Relaxed structures from a DFT study of the MnP-type PtSi(010) / 7.5 O atoms per nm² / MnP-type PtSi(010) junction

They can include metastable forms and reference structures, such as a clean host or a free molecule. Learned potentials proposed many of the starting structures, and made any amorphous part.

The stack (O5Pt56Si56), relaxed in r2SCAN under constraints:
117
Lattice="8.1829 0 0 0.4734 8.1692 0 0 0 39" pbc="T T F"
Pt 1.628 0.217 6.5
Pt 7.396 1.799 6.5
Si 4.985 1.96 6.5
Si 1.607 2.633 6.5
Pt 5.956 4.301 6.5
Pt 3.541 5.884 6.5
Si 1.13 6.044 6.5
Si 5.935 6.717 6.5
Si 0 0 8.305
Pt 5.772 0.16 8.305
Pt 3.357 1.743 8.305
Si 7.706 3.412 8.305
Si 4.328 4.084 8.305
Pt 1.917 4.245 8.305
Pt 7.685 5.827 8.305
Si 3.852 7.496 8.305
Pt 1.628 0.217 10.11
Pt 7.396 1.799 10.11
Si 4.985 1.96 10.11
Si 1.607 2.633 10.11
Pt 5.956 4.301 10.11
Pt 3.541 5.884 10.11
Si 1.13 6.044 10.11
Si 5.935 6.717 10.11
Pt 5.755 0.152 11.884
Pt 3.356 1.754 11.898
Si 7.704 3.429 11.908
Si 4.323 4.113 11.928
Pt 1.91 4.252 11.911
Si 3.825 7.496 11.934
Si 8.651 8.147 11.896
Pt 7.689 5.836 11.952
Pt 7.404 1.779 13.637
Pt 1.584 0.154 13.671
Si 5.018 1.971 13.693
Si 1.595 2.597 13.703
Pt 5.962 4.288 13.729
Si 5.936 6.687 13.681
Pt 3.575 5.914 13.777
Si 1.101 6.026 13.813
Pt 5.752 0.149 15.346
Pt 3.343 1.865 15.28
Pt 1.736 4.256 15.387
Si 4.17 4.044 15.482
Si 8.595 8.165 15.537
Si 7.723 3.295 15.578
Si 3.902 7.589 15.623
Pt 7.66 5.813 15.728
Pt 1.752 0.446 16.973
Pt 5.861 4.045 17.125
Pt 3.421 5.753 17.149
Si 5.785 6.529 17.116
Pt 7.544 1.756 17.363
Si 1.06 5.517 17.711
O 6.111 7.142 18.589
O 0.478 6.704 18.698
Si 2.87 1.477 18.779
Si 5.829 2.35 18.814
O 0.657 4.293 18.761
Si 0.397 0.09 18.872
Si 4.018 4.328 18.924
O 4.581 1.167 18.996
O 2.972 3.081 18.954
Si 5.345 7.794 19.891
Pt 7.58 1.73 20.291
Si 0.275 4.019 20.324
Pt 5.98 4.133 20.479
Pt 3.792 6.064 20.47
Pt 1.938 0.277 20.593
Pt 5.933 0.057 21.99
Si 1.107 1.973 22.042
Si 1.889 6.627 22.017
Si 5.793 2.47 22.146
Pt 2.022 4.223 22.119
Pt 7.804 5.682 22.119
Si 5.438 5.987 22.108
Pt 3.544 1.743 22.35
Pt 7.592 1.69 23.829
Si 8.086 7.42 23.78
Si 4.71 8.121 23.804
Pt 1.766 0.069 23.931
Si 3.76 3.418 23.902
Si 0.357 4.019 23.852
Pt 3.738 5.816 23.864
Pt 6.126 4.171 23.997
Pt 5.857 0.135 25.643
Pt 1.997 4.239 25.64
Pt 3.452 1.747 25.707
Si 1.032 1.879 25.65
Si 5.841 2.54 25.717
Pt 7.786 5.837 25.673
Si 5.359 5.993 25.664
Si 1.969 6.658 25.689
Pt 1.82 0.11 27.473
Pt 7.588 1.693 27.473
Si 3.754 3.361 27.473
Si 0.376 4.034 27.473
Pt 6.148 4.195 27.473
Pt 3.733 5.777 27.473
Si 8.082 7.446 27.473
Si 4.704 8.119 27.473
Pt 5.858 0.166 29.278
Pt 3.444 1.749 29.278
Si 1.033 1.91 29.278
Si 5.837 2.582 29.278
Pt 2.004 4.251 29.278
Pt 7.772 5.833 29.278
Si 5.361 5.994 29.278
Si 1.983 6.667 29.278
Pt 1.82 0.11 31.083
Pt 7.588 1.693 31.083
Si 3.754 3.361 31.083
Si 0.376 4.034 31.083
Pt 6.148 4.195 31.083
Pt 3.733 5.777 31.083
Si 8.082 7.446 31.083
Si 4.704 8.119 31.083

The stack (O5Pt56Si56), relaxed in r2SCAN under constraints:
117
Lattice="8.1829 0 0 0.4734 8.1692 0 0 0 39" pbc="T T F"
Pt 1.628 0.217 6.5
Pt 7.396 1.799 6.5
Si 4.985 1.96 6.5
Si 1.607 2.633 6.5
Pt 5.956 4.301 6.5
Pt 3.541 5.884 6.5
Si 1.13 6.044 6.5
Si 5.935 6.717 6.5
Si 0 0 8.305
Pt 5.772 0.16 8.305
Pt 3.357 1.743 8.305
Si 7.706 3.412 8.305
Si 4.328 4.084 8.305
Pt 1.917 4.245 8.305
Pt 7.685 5.827 8.305
Si 3.852 7.496 8.305
Pt 1.628 0.217 10.11
Pt 7.396 1.799 10.11
Si 4.985 1.96 10.11
Si 1.607 2.633 10.11
Pt 5.956 4.301 10.11
Pt 3.541 5.884 10.11
Si 1.13 6.044 10.11
Si 5.935 6.717 10.11
Pt 5.757 0.174 11.895
Pt 3.359 1.766 11.92
Si 7.703 3.425 11.912
Si 4.334 4.103 11.923
Pt 1.904 4.245 11.896
Si 3.857 7.515 11.883
Si 8.635 8.161 11.889
Pt 7.675 5.837 11.965
Pt 1.6 0.19 13.649
Pt 3.571 5.905 13.641
Pt 7.409 1.795 13.686
Si 5.016 1.96 13.707
Si 1.591 2.623 13.726
Si 5.939 6.697 13.703
Pt 5.963 4.279 13.766
Si 1.104 6.058 13.785
Pt 1.823 4.323 15.344
Pt 3.36 1.756 15.358
Si 0.044 0.024 15.55
Pt 5.788 0.122 15.514
Si 4.187 4.064 15.475
Si 3.856 7.502 15.493
Si 7.756 3.43 15.572
Pt 7.708 5.848 15.765
Pt 1.768 0.165 17.123
Si 5.181 1.777 17.194
Pt 7.63 1.759 17.174
Pt 5.793 4.082 17.182
Pt 3.457 5.864 17.227
Si 5.841 6.567 17.219
Si 1.064 5.742 17.682
O 4.547 1.202 18.58
Si 1.393 1.999 18.578
O 0.474 6.999 18.6
O 2.655 3.032 18.664
O 0.594 4.519 18.686
Si 3.863 4.103 18.804
O 6.144 7.205 18.793
Si 4.27 0.007 19.685
Si 7.615 7.55 19.735
Pt 1.908 0.303 20.128
Pt 7.563 1.805 20.126
Pt 3.573 6.038 20.146
Si 8.217 4.157 20.176
Pt 5.792 4.297 20.19
Pt 5.698 0.221 21.683
Pt 7.653 6.001 21.664
Si 1.034 2.001 21.789
Si 5.671 2.62 21.756
Si 5.203 6.058 21.816
Si 1.88 6.761 21.788
Pt 3.41 1.802 22.011
Pt 1.848 4.339 21.951
Pt 7.45 1.796 23.539
Si 7.97 7.542 23.544
Si 4.104 0.041 23.579
Si 3.634 3.488 23.593
Si 8.396 4.122 23.62
Pt 6.019 4.306 23.604
Pt 1.659 0.194 23.686
Pt 3.607 5.898 23.678
Pt 5.735 0.257 25.376
Pt 3.33 1.858 25.424
Si 0.893 1.988 25.384
Si 5.724 2.674 25.397
Pt 1.868 4.326 25.401
Pt 7.656 5.93 25.386
Si 5.255 6.098 25.419
Si 1.839 6.75 25.433
Si 4.101 0.054 27.204
Pt 1.691 0.215 27.204
Pt 7.459 1.797 27.204
Si 3.625 3.466 27.204
Si 0.247 4.139 27.204
Pt 6.019 4.299 27.204
Pt 3.604 5.882 27.204
Si 7.953 7.55 27.204
Pt 5.729 0.271 29.009
Pt 3.314 1.853 29.009
Si 0.904 2.014 29.009
Si 5.708 2.687 29.009
Pt 1.874 4.355 29.009
Pt 7.643 5.938 29.009
Si 5.232 6.098 29.009
Si 1.853 6.771 29.009
Si 4.101 0.054 30.814
Pt 1.691 0.215 30.814
Pt 7.459 1.797 30.814
Si 3.625 3.466 30.814
Si 0.247 4.139 30.814
Pt 6.019 4.299 30.814
Pt 3.604 5.882 30.814
Si 7.953 7.55 30.814

The stack (O5Pt56Si56), relaxed in r2SCAN under constraints:
117
Lattice="8.1829 0 0 0.4734 8.1692 0 0 0 39" pbc="T T F"
Pt 1.628 0.217 6.5
Pt 7.396 1.799 6.5
Si 4.985 1.96 6.5
Si 1.607 2.633 6.5
Pt 5.956 4.301 6.5
Pt 3.541 5.884 6.5
Si 1.13 6.044 6.5
Si 5.935 6.717 6.5
Si 0 0 8.305
Pt 5.772 0.16 8.305
Pt 3.357 1.743 8.305
Si 7.706 3.412 8.305
Si 4.328 4.084 8.305
Pt 1.917 4.245 8.305
Pt 7.685 5.827 8.305
Si 3.852 7.496 8.305
Pt 1.628 0.217 10.11
Pt 7.396 1.799 10.11
Si 4.985 1.96 10.11
Si 1.607 2.633 10.11
Pt 5.956 4.301 10.11
Pt 3.541 5.884 10.11
Si 1.13 6.044 10.11
Si 5.935 6.717 10.11
Pt 5.749 0.164 11.908
Pt 3.368 1.77 11.913
Si 7.707 3.43 11.894
Si 4.34 4.093 11.947
Pt 1.913 4.255 11.913
Si 3.85 7.505 11.897
Si 8.625 8.149 11.871
Pt 7.664 5.825 11.951
Pt 1.599 0.18 13.602
Pt 7.424 1.808 13.63
Si 1.596 2.641 13.724
Pt 3.584 5.907 13.685
Si 5.942 6.669 13.686
Si 5.007 1.948 13.773
Pt 5.94 4.265 13.805
Si 1.137 6.048 13.756
Pt 3.259 1.814 15.298
Pt 5.781 0.124 15.366
Pt 1.826 4.324 15.428
Si 0.054 0.037 15.523
Si 7.774 3.399 15.506
Si 3.88 7.587 15.473
Si 4.183 3.998 15.651
Pt 7.756 5.891 15.672
Pt 5.991 4.076 17.078
Si 5.899 6.488 17.099
Pt 1.77 0.198 17.191
Pt 7.646 1.764 17.152
Pt 3.53 5.953 17.18
Si 1.042 5.698 17.677
Si 5.668 2.208 18.492
O 4.451 1.128 18.556
Si 1.315 1.962 18.642
O 0.483 4.468 18.648
O 0.415 6.935 18.607
O 6.079 7.15 18.666
O 2.539 3.035 18.848
Si 4.209 7.816 18.844
Si 7.471 7.479 19.682
Pt 7.434 1.672 20.091
Pt 5.649 4.06 20.116
Pt 1.779 0.205 20.151
Si 3.313 3.546 20.201
Si 8.134 4.115 20.161
Pt 3.502 5.951 20.209
Pt 7.498 5.938 21.592
Si 5.123 6.115 21.835
Si 1.75 6.729 21.804
Si 0.832 1.914 21.898
Si 5.573 2.542 21.888
Pt 1.713 4.321 21.907
Pt 5.695 0.178 21.999
Pt 3.237 1.793 21.993
Pt 5.899 4.275 23.603
Si 7.863 7.482 23.573
Si 4.469 8.156 23.646
Pt 1.564 0.137 23.701
Pt 7.372 1.776 23.749
Si 3.523 3.445 23.655
Si 8.296 4.086 23.682
Pt 3.495 5.846 23.714
Pt 3.237 1.812 25.448
Si 5.624 2.645 25.448
Pt 7.554 5.882 25.404
Pt 5.627 0.205 25.476
Si 0.824 1.964 25.492
Pt 1.781 4.29 25.488
Si 5.149 6.051 25.471
Si 1.741 6.71 25.479
Si 3.998 0.007 27.264
Pt 1.587 0.167 27.264
Pt 7.356 1.75 27.264
Si 3.522 3.418 27.264
Si 8.326 4.091 27.264
Pt 5.916 4.252 27.264
Pt 3.501 5.834 27.264
Si 7.85 7.503 27.264
Pt 5.626 0.223 29.069
Pt 3.211 1.806 29.069
Si 0.801 1.966 29.069
Si 5.605 2.639 29.069
Pt 1.771 4.308 29.069
Pt 7.539 5.89 29.069
Si 5.129 6.051 29.069
Si 1.75 6.724 29.069
Si 3.998 0.007 30.874
Pt 1.587 0.167 30.874
Pt 7.356 1.75 30.874
Si 3.522 3.418 30.874
Si 8.326 4.091 30.874
Pt 5.916 4.252 30.874
Pt 3.501 5.834 30.874
Si 7.85 7.503 30.874

The stack (O5Pt56Si56), relaxed in r2SCAN under constraints:
117
Lattice="8.1829 0 0 0.4734 8.1692 0 0 0 39" pbc="T T F"
Pt 1.628 0.217 6.5
Pt 7.396 1.799 6.5
Si 4.985 1.96 6.5
Si 1.607 2.633 6.5
Pt 5.956 4.301 6.5
Pt 3.541 5.884 6.5
Si 1.13 6.044 6.5
Si 5.935 6.717 6.5
Si 0 0 8.305
Pt 5.772 0.16 8.305
Pt 3.357 1.743 8.305
Si 7.706 3.412 8.305
Si 4.328 4.084 8.305
Pt 1.917 4.245 8.305
Pt 7.685 5.827 8.305
Si 3.852 7.496 8.305
Pt 1.628 0.217 10.11
Pt 7.396 1.799 10.11
Si 4.985 1.96 10.11
Si 1.607 2.633 10.11
Pt 5.956 4.301 10.11
Pt 3.541 5.884 10.11
Si 1.13 6.044 10.11
Si 5.935 6.717 10.11
Pt 5.743 0.154 11.915
Pt 3.361 1.76 11.887
Si 7.705 3.434 11.897
Si 4.315 4.1 11.915
Pt 1.903 4.251 11.941
Pt 7.678 5.843 11.927
Si 3.825 7.486 11.931
Si 8.633 8.155 11.88
Pt 1.606 0.185 13.622
Pt 7.411 1.801 13.641
Si 5.007 1.968 13.719
Si 1.593 2.636 13.738
Pt 5.962 4.301 13.706
Si 5.916 6.684 13.696
Pt 3.538 5.877 13.782
Si 1.123 6.061 13.77
Pt 3.313 1.842 15.301
Pt 5.754 0.135 15.365
Si 8.175 0.026 15.526
Si 7.664 3.386 15.501
Si 3.847 7.628 15.528
Si 4.261 4.049 15.558
Pt 1.867 4.215 15.634
Pt 7.749 5.833 15.649
Pt 5.941 4.075 17.126
Si 5.941 6.504 17.139
Pt 1.73 0.429 17.186
Pt 7.551 1.76 17.17
Pt 3.556 5.987 17.188
Si 1.573 2.802 17.632
Si 1.111 5.705 17.578
Si 5.638 2.163 18.513
O 0.684 4.257 18.524
O 6.339 7.043 18.629
O 4.499 1.018 18.653
O 2.782 3.011 18.738
O 0.623 6.778 18.714
Si 3.867 7.988 18.736
Si 7.587 7.443 19.633
Pt 7.372 1.655 20.09
Si 3.392 3.615 20.123
Si 8.212 3.995 20.099
Pt 5.729 4.089 20.137
Pt 3.517 6.06 20.142
Pt 1.586 0.3 20.192
Pt 7.603 5.901 21.55
Si 5.191 6.088 21.746
Si 0.847 1.957 21.826
Si 5.618 2.486 21.842
Pt 1.775 4.315 21.804
Si 1.82 6.755 21.764
Pt 5.739 0.113 21.975
Pt 3.266 1.798 21.959
Pt 5.937 4.249 23.546
Si 7.905 7.464 23.529
Si 3.566 3.439 23.609
Si 8.348 4.085 23.615
Pt 3.539 5.836 23.637
Si 4.503 8.15 23.593
Pt 1.601 0.129 23.663
Pt 7.419 1.767 23.682
Pt 5.667 0.199 25.425
Pt 3.274 1.799 25.396
Si 0.861 1.96 25.436
Si 5.666 2.635 25.395
Pt 1.825 4.282 25.425
Pt 7.589 5.87 25.351
Si 5.184 6.038 25.409
Si 1.785 6.694 25.427
Pt 1.628 0.157 27.209
Pt 7.396 1.739 27.209
Si 3.563 3.408 27.209
Si 8.367 4.081 27.209
Pt 5.956 4.242 27.209
Pt 3.542 5.824 27.209
Si 7.891 7.493 27.209
Si 4.512 8.166 27.209
Pt 5.667 0.213 29.014
Pt 3.252 1.795 29.014
Si 0.841 1.956 29.014
Si 5.646 2.629 29.014
Pt 1.812 4.298 29.014
Pt 7.58 5.88 29.014
Si 5.169 6.041 29.014
Si 1.791 6.714 29.014
Pt 1.628 0.157 30.819
Pt 7.396 1.739 30.819
Si 3.563 3.408 30.819
Si 8.367 4.081 30.819
Pt 5.956 4.242 30.819
Pt 3.542 5.824 30.819
Si 7.891 7.493 30.819
Si 4.512 8.166 30.819

The stack (O5Pt56Si56), relaxed in r2SCAN under constraints:
117
Lattice="8.1829 0 0 0.4734 8.1692 0 0 0 39" pbc="T T F"
Pt 1.628 0.217 6.5
Pt 7.396 1.799 6.5
Si 4.985 1.96 6.5
Si 1.607 2.633 6.5
Pt 5.956 4.301 6.5
Pt 3.541 5.884 6.5
Si 1.13 6.044 6.5
Si 5.935 6.717 6.5
Si 0 0 8.305
Pt 5.772 0.16 8.305
Pt 3.357 1.743 8.305
Si 7.706 3.412 8.305
Si 4.328 4.084 8.305
Pt 1.917 4.245 8.305
Pt 7.685 5.827 8.305
Si 3.852 7.496 8.305
Pt 1.628 0.217 10.11
Pt 7.396 1.799 10.11
Si 4.985 1.96 10.11
Si 1.607 2.633 10.11
Pt 5.956 4.301 10.11
Pt 3.541 5.884 10.11
Si 1.13 6.044 10.11
Si 5.935 6.717 10.11
Si 0 0.002 11.92
Pt 5.755 0.15 11.914
Pt 3.355 1.763 11.897
Si 7.7 3.439 11.89
Pt 1.913 4.255 11.89
Pt 7.672 5.836 11.935
Si 3.847 7.521 11.896
Si 4.351 4.096 11.954
Pt 7.45 1.809 13.627
Pt 1.604 0.186 13.725
Si 5.015 1.954 13.698
Si 1.58 2.639 13.691
Pt 3.546 5.911 13.655
Si 1.116 6.078 13.742
Pt 5.942 4.268 13.834
Si 5.966 6.665 13.751
Pt 5.734 0.2 15.3
Pt 3.26 1.835 15.324
Pt 1.772 4.287 15.426
Si 3.944 7.549 15.549
Si 7.654 3.41 15.627
Si 4.112 4.309 15.572
Pt 7.694 5.879 15.558
Si 8.582 8.127 15.579
Pt 5.492 2.803 16.623
Pt 1.812 0.231 17.12
Si 1.769 2.605 17.195
Pt 3.34 5.909 17.19
Pt 7.75 1.644 17.361
Si 7.7 5.755 17.947
Si 4.999 4.55 18.173
O 6.104 5.749 18.24
Si 5.583 1.552 18.595
O 4.679 0.22 18.729
O 2.296 2.953 18.695
O 8.181 4.451 18.854
O 8.261 6.905 18.938
Si 3.737 7.601 18.868
Si 0.562 0.023 19.162
Pt 3.72 5.484 20.148
Pt 7.353 1.624 20.198
Si 2.771 3.296 20.211
Pt 5.201 3.263 20.278
Si 7.566 4.041 20.32
Pt 2.653 7.77 20.931
Si 0.728 1.088 21.897
Si 5.439 5.07 21.903
Si 5.848 1.438 22.022
Pt 1.068 3.423 21.958
Si 2.144 5.651 22.023
Pt 3.463 1.803 22.07
Pt 7.798 5.808 22.128
Pt 5.365 7.403 22.271
Pt 5.213 3.389 23.702
Pt 1.341 7.473 23.659
Si 3.202 0.111 23.803
Si 2.753 3.511 23.791
Si 7.547 4.182 23.833
Si 7.101 7.608 23.812
Pt 7.556 1.778 23.926
Pt 3.692 5.801 23.987
Si 1.137 0.868 25.561
Pt 3.517 1.753 25.604
Si 5.468 4.962 25.583
Pt 7.86 5.826 25.573
Pt 5.449 7.419 25.637
Si 5.903 1.581 25.665
Pt 1.113 3.316 25.653
Si 2.052 5.648 25.675
Si 3.231 0.125 27.421
Pt 7.58 1.794 27.421
Pt 5.166 3.376 27.421
Si 2.755 3.537 27.421
Si 7.559 4.21 27.421
Pt 3.726 5.879 27.421
Pt 1.311 7.461 27.421
Si 7.083 7.622 27.421
Si 1.148 0.904 29.226
Si 5.953 1.577 29.226
Pt 3.542 1.738 29.226
Pt 1.127 3.32 29.226
Si 5.476 4.989 29.226
Si 2.098 5.662 29.226
Pt 7.87 5.822 29.226
Pt 5.455 7.405 29.226
Si 3.231 0.125 31.031
Pt 7.58 1.794 31.031
Pt 5.166 3.376 31.031
Si 2.755 3.537 31.031
Si 7.559 4.21 31.031
Pt 3.726 5.879 31.031
Pt 1.311 7.461 31.031
Si 7.083 7.622 31.031

The stack (O5Pt55Si55), relaxed in r2SCAN under constraints:
115
Lattice="8.1829 0 0 0.4734 8.1692 0 0 0 39" pbc="T T F"
Pt 1.628 0.217 6.5
Pt 7.396 1.799 6.5
Si 4.985 1.96 6.5
Si 1.607 2.633 6.5
Pt 5.956 4.301 6.5
Pt 3.541 5.884 6.5
Si 1.13 6.044 6.5
Si 5.935 6.717 6.5
Si 0 0 8.305
Pt 5.772 0.16 8.305
Pt 3.357 1.743 8.305
Si 7.706 3.412 8.305
Si 4.328 4.084 8.305
Pt 1.917 4.245 8.305
Pt 7.685 5.827 8.305
Si 3.852 7.496 8.305
Pt 1.628 0.217 10.11
Pt 7.396 1.799 10.11
Si 4.985 1.96 10.11
Si 1.607 2.633 10.11
Pt 5.956 4.301 10.11
Pt 3.541 5.884 10.11
Si 1.13 6.044 10.11
Si 5.935 6.717 10.11
Pt 5.75 0.175 11.896
Pt 3.376 1.769 11.933
Si 7.72 3.449 11.862
Pt 1.943 4.26 11.866
Si 3.874 7.519 11.864
Si 8.615 8.155 11.87
Si 4.385 4.106 12.001
Pt 7.643 5.825 12.007
Pt 1.587 0.141 13.601
Pt 7.452 1.831 13.573
Si 1.599 2.6 13.637
Pt 3.63 5.944 13.598
Si 1.19 6.012 13.705
Si 5.039 1.953 13.764
Si 5.933 6.742 13.799
Pt 5.909 4.247 13.997
Pt 3.232 1.735 15.318
Pt 1.912 4.237 15.275
Pt 7.683 5.925 15.413
Si 8.174 0 15.458
Pt 5.741 0.296 15.474
Si 7.783 3.502 15.487
Si 3.942 7.544 15.531
Si 4.367 3.916 15.831
Pt 7.783 1.786 17.017
Pt 3.394 5.757 16.976
Si 1.832 2.378 17.2
Pt 2.094 8.05 17.163
O 4.927 3.163 17.357
Si 0.406 6.347 17.608
Si 5.617 1.631 17.774
O 4.377 0.829 18.465
O 2.598 3.042 18.499
Si 3.89 4.09 18.498
O 0.542 4.971 18.526
O 7.367 7.087 18.476
Pt 7.125 2.12 19.797
Pt 3.406 6.235 19.807
Si 3.733 0.299 19.863
Si 8.075 4.338 19.9
Si 7.72 7.851 19.887
Pt 1.326 0.42 20.024
Pt 5.597 4.514 20.053
Si 0.73 2.247 21.479
Si 4.99 6.298 21.537
Pt 5.536 0.375 21.56
Si 5.426 2.773 21.553
Pt 7.439 6.054 21.622
Si 1.667 6.862 21.568
Pt 3.144 1.92 21.684
Pt 1.687 4.48 21.714
Pt 7.268 1.969 23.337
Si 3.418 3.614 23.348
Si 3.873 0.218 23.389
Si 8.194 4.278 23.389
Pt 5.78 4.411 23.417
Pt 3.43 6.053 23.396
Si 7.748 7.704 23.376
Pt 1.43 0.316 23.456
Pt 5.535 0.41 25.174
Pt 3.109 1.993 25.179
Si 0.689 2.147 25.165
Si 5.498 2.817 25.195
Pt 1.67 4.486 25.168
Pt 7.433 6.066 25.179
Si 5.03 6.246 25.184
Si 1.631 6.895 25.214
Si 3.892 0.2 26.982
Pt 1.482 0.36 26.982
Pt 7.25 1.943 26.982
Si 3.416 3.611 26.982
Si 8.22 4.284 26.982
Pt 5.81 4.445 26.982
Pt 3.395 6.027 26.982
Si 7.744 7.696 26.982
Pt 5.52 0.416 28.787
Pt 3.105 1.999 28.787
Si 0.695 2.159 28.787
Si 5.499 2.832 28.787
Pt 1.665 4.501 28.787
Pt 7.434 6.083 28.787
Si 5.023 6.244 28.787
Si 1.644 6.917 28.787
Si 3.892 0.2 30.592
Pt 1.482 0.36 30.592
Pt 7.25 1.943 30.592
Si 3.416 3.611 30.592
Si 8.22 4.284 30.592
Pt 5.81 4.445 30.592
Pt 3.395 6.027 30.592
Si 7.744 7.696 30.592

The stack (O5Pt55Si55), relaxed in r2SCAN under constraints:
115
Lattice="8.1829 0 0 0.4734 8.1692 0 0 0 39" pbc="T T F"
Pt 1.628 0.217 6.5
Pt 7.396 1.799 6.5
Si 4.985 1.96 6.5
Si 1.607 2.633 6.5
Pt 5.956 4.301 6.5
Pt 3.541 5.884 6.5
Si 1.13 6.044 6.5
Si 5.935 6.717 6.5
Si 0 0 8.305
Pt 5.772 0.16 8.305
Pt 3.357 1.743 8.305
Si 7.706 3.412 8.305
Si 4.328 4.084 8.305
Pt 1.917 4.245 8.305
Pt 7.685 5.827 8.305
Si 3.852 7.496 8.305
Pt 1.628 0.217 10.11
Pt 7.396 1.799 10.11
Si 4.985 1.96 10.11
Si 1.607 2.633 10.11
Pt 5.956 4.301 10.11
Pt 3.541 5.884 10.11
Si 1.13 6.044 10.11
Si 5.935 6.717 10.11
Pt 5.764 0.157 11.933
Pt 3.351 1.745 11.884
Si 7.702 3.412 11.913
Si 4.295 4.084 11.882
Pt 7.671 5.831 11.906
Si 3.846 7.477 11.941
Si 8.639 8.155 11.881
Pt 1.906 4.26 11.959
Pt 1.602 0.166 13.635
Pt 5.913 4.245 13.625
Pt 7.435 1.814 13.7
Si 5.004 1.942 13.716
Si 1.58 2.614 13.733
Si 1.137 6.066 13.734
Si 5.952 6.674 13.714
Pt 3.593 5.922 13.811
Pt 3.276 1.835 15.266
Pt 5.728 0.183 15.379
Pt 1.807 4.328 15.445
Pt 7.616 5.903 15.42
Si 4.249 4.002 15.498
Si 7.795 3.396 15.57
Si 3.823 7.642 15.612
Si 0.508 8.126 15.573
Pt 6.016 4.132 17.012
Pt 3.705 5.828 17.106
Pt 7.5 1.692 17.182
Si 6.011 6.601 17.187
Pt 2.088 8.14 17.292
Si 1.818 4.586 17.889
Si 5.469 2.405 18.479
O 2.09 3.091 18.476
O 4.304 1.277 18.554
O 6.727 7.176 18.552
O 0.449 4.979 18.711
Si 1.155 1.764 18.76
Si 3.158 0.629 19.574
Pt 3.617 6.472 19.677
Si 7.435 7.766 19.909
Pt 7.309 2.048 20.03
Pt 5.551 4.305 19.986
O 0.851 7.382 20.019
Si 7.996 4.392 20.122
Si 1.869 6.831 21.217
Si 4.855 6.259 21.574
Pt 3.115 1.824 21.706
Si 5.327 2.749 21.688
Pt 5.568 0.352 21.758
Si 0.744 2.164 21.76
Pt 7.163 5.941 21.777
Pt 1.543 4.528 21.871
Pt 1.35 0.17 23.205
Si 3.815 0.138 23.427
Si 3.305 3.549 23.424
Si 7.692 7.625 23.417
Si 8.088 4.215 23.509
Pt 3.377 5.994 23.534
Pt 7.235 1.898 23.598
Pt 5.659 4.296 23.576
Pt 3.033 1.867 25.222
Pt 7.373 5.997 25.242
Si 1.579 6.866 25.194
Pt 5.474 0.302 25.274
Si 0.664 2.078 25.314
Si 5.42 2.704 25.304
Pt 1.61 4.429 25.264
Si 4.965 6.171 25.292
Si 3.827 0.106 27.065
Pt 1.416 0.267 27.065
Pt 7.184 1.849 27.065
Si 3.35 3.518 27.065
Si 8.155 4.191 27.065
Pt 5.744 4.352 27.065
Pt 3.329 5.934 27.065
Si 7.678 7.603 27.065
Pt 5.454 0.323 28.87
Pt 3.04 1.905 28.87
Si 0.629 2.066 28.87
Si 5.433 2.739 28.87
Pt 1.6 4.408 28.87
Pt 7.368 5.99 28.87
Si 4.957 6.151 28.87
Si 1.579 6.824 28.87
Si 3.827 0.106 30.675
Pt 1.416 0.267 30.675
Pt 7.184 1.849 30.675
Si 3.35 3.518 30.675
Si 8.155 4.191 30.675
Pt 5.744 4.352 30.675
Pt 3.329 5.934 30.675
Si 7.678 7.603 30.675
